Relaxed surfaces of LiK3Ge4 (Pnma)

Miller indices refer to the conventional cell with roughly a = 7.8 Å, b = 9.9 Å, c = 12.4 Å. A slab's termination, or an adsorbate's site, needn't be the most stable one. Unless it was free, the lattice is the bulk crystal's, which may come from another functional.

A (001) slab (16 Ge, 12 K and 4 Li atoms), relaxed in r2SCAN:
32
Lattice="7.7209 0 0 0 9.8393 0 0 0 26.591" pbc="T T F"
K 2.461 5.349 7.845
K 2.461 9.41 7.845
Ge 1.125 2.46 8.942
Ge 7.676 7.38 8.917
K 5.173 2.46 9.073
Ge 5.492 6.118 9.301
Ge 5.492 8.641 9.301
Li 7.706 4.952 10.188
Li 7.706 9.807 10.188
Ge 2.277 1.204 10.872
Ge 2.277 3.716 10.872
Ge 0.082 2.46 11.318
K 2.722 7.38 11.344
Ge 6.584 7.38 11.307
K 5.128 0.497 12.563
K 5.128 4.422 12.563
K 1.268 0.497 14.028
K 1.268 4.422 14.028
K 6.583 7.38 15.247
Ge 3.943 2.46 15.273
Ge 2.724 7.38 15.284
Ge 6.137 1.204 15.719
Ge 6.137 3.716 15.719
Li 3.846 4.952 16.403
Li 3.846 9.807 16.403
Ge 1.631 6.118 17.29
Ge 1.631 8.641 17.29
K 1.312 2.46 17.518
Ge 4.985 2.46 17.649
Ge 3.815 7.38 17.674
K 6.322 5.349 18.746
K 6.322 9.41 18.746

A (010) slab (32 Ge, 24 K and 8 Li atoms), relaxed in r2SCAN:
64
Lattice="7.7209 0 0 0 12.4157 0 0 0 35.2387" pbc="T T F"
Li 0.366 0.64 7.951
K 5.017 9.694 8.516
K 1.042 8.436 8.607
Ge 5.844 6.424 8.836
Ge 2.326 11.778 8.848
Ge 7.692 11.404 9.969
K 4.918 1.404 10.198
K 1.027 4.795 10.168
Ge 3.774 7.105 10.183
Ge 1.211 1.281 10.255
Ge 4.867 4.806 10.502
Ge 2.149 11.597 11.329
Ge 6.082 6.923 11.369
K 5.025 9.964 12.187
K 1.181 8.517 12.257
Li 7.698 0.016 12.572
Li 3.89 6.213 12.723
K 2.693 2.509 13.154
K 6.49 3.903 13.364
Ge 5.454 0.622 13.771
Ge 1.637 5.623 14.046
Ge 7.656 1.127 15.022
K 2.629 11.212 15.121
Ge 6.659 11.151 15.06
K 6.547 7.472 15.192
Ge 3.841 5.185 15.273
Ge 2.837 7.568 15.256
Ge 5.451 0.674 16.271
Ge 1.642 5.677 16.548
K 2.607 2.449 16.972
K 6.541 3.82 17.185
Li 7.681 0.023 17.5
Li 3.901 6.231 17.739
K 5.04 10.027 18.054
K 1.253 8.657 18.267
Ge 2.219 11.885 18.691
Ge 6.131 6.882 18.968
K 5.034 1.265 20.046
Ge 1.024 1.36 19.983
Ge 0.019 11.393 19.965
K 1.231 5.004 20.117
Ge 4.922 4.943 20.178
Ge 3.925 7.335 20.216
Ge 2.223 11.831 21.193
Ge 6.127 6.829 21.468
K 5.091 10.111 21.875
K 1.167 8.717 22.085
Li 7.691 0.005 22.516
Li 3.883 6.224 22.666
K 2.68 2.309 22.982
K 6.556 3.756 23.051
Ge 5.499 0.715 23.869
Ge 1.711 5.389 23.909
Ge 6.714 11.014 24.736
Ge 2.65 7.489 24.984
K 6.664 7.612 25.041
Ge 0.086 0.897 25.056
K 2.834 11.003 25.071
Ge 3.89 5.196 25.27
Ge 5.737 0.217 26.403
Ge 1.535 5.57 26.391
K 2.818 2.228 26.632
K 6.564 3.486 26.723
Li 3.494 6.848 27.288
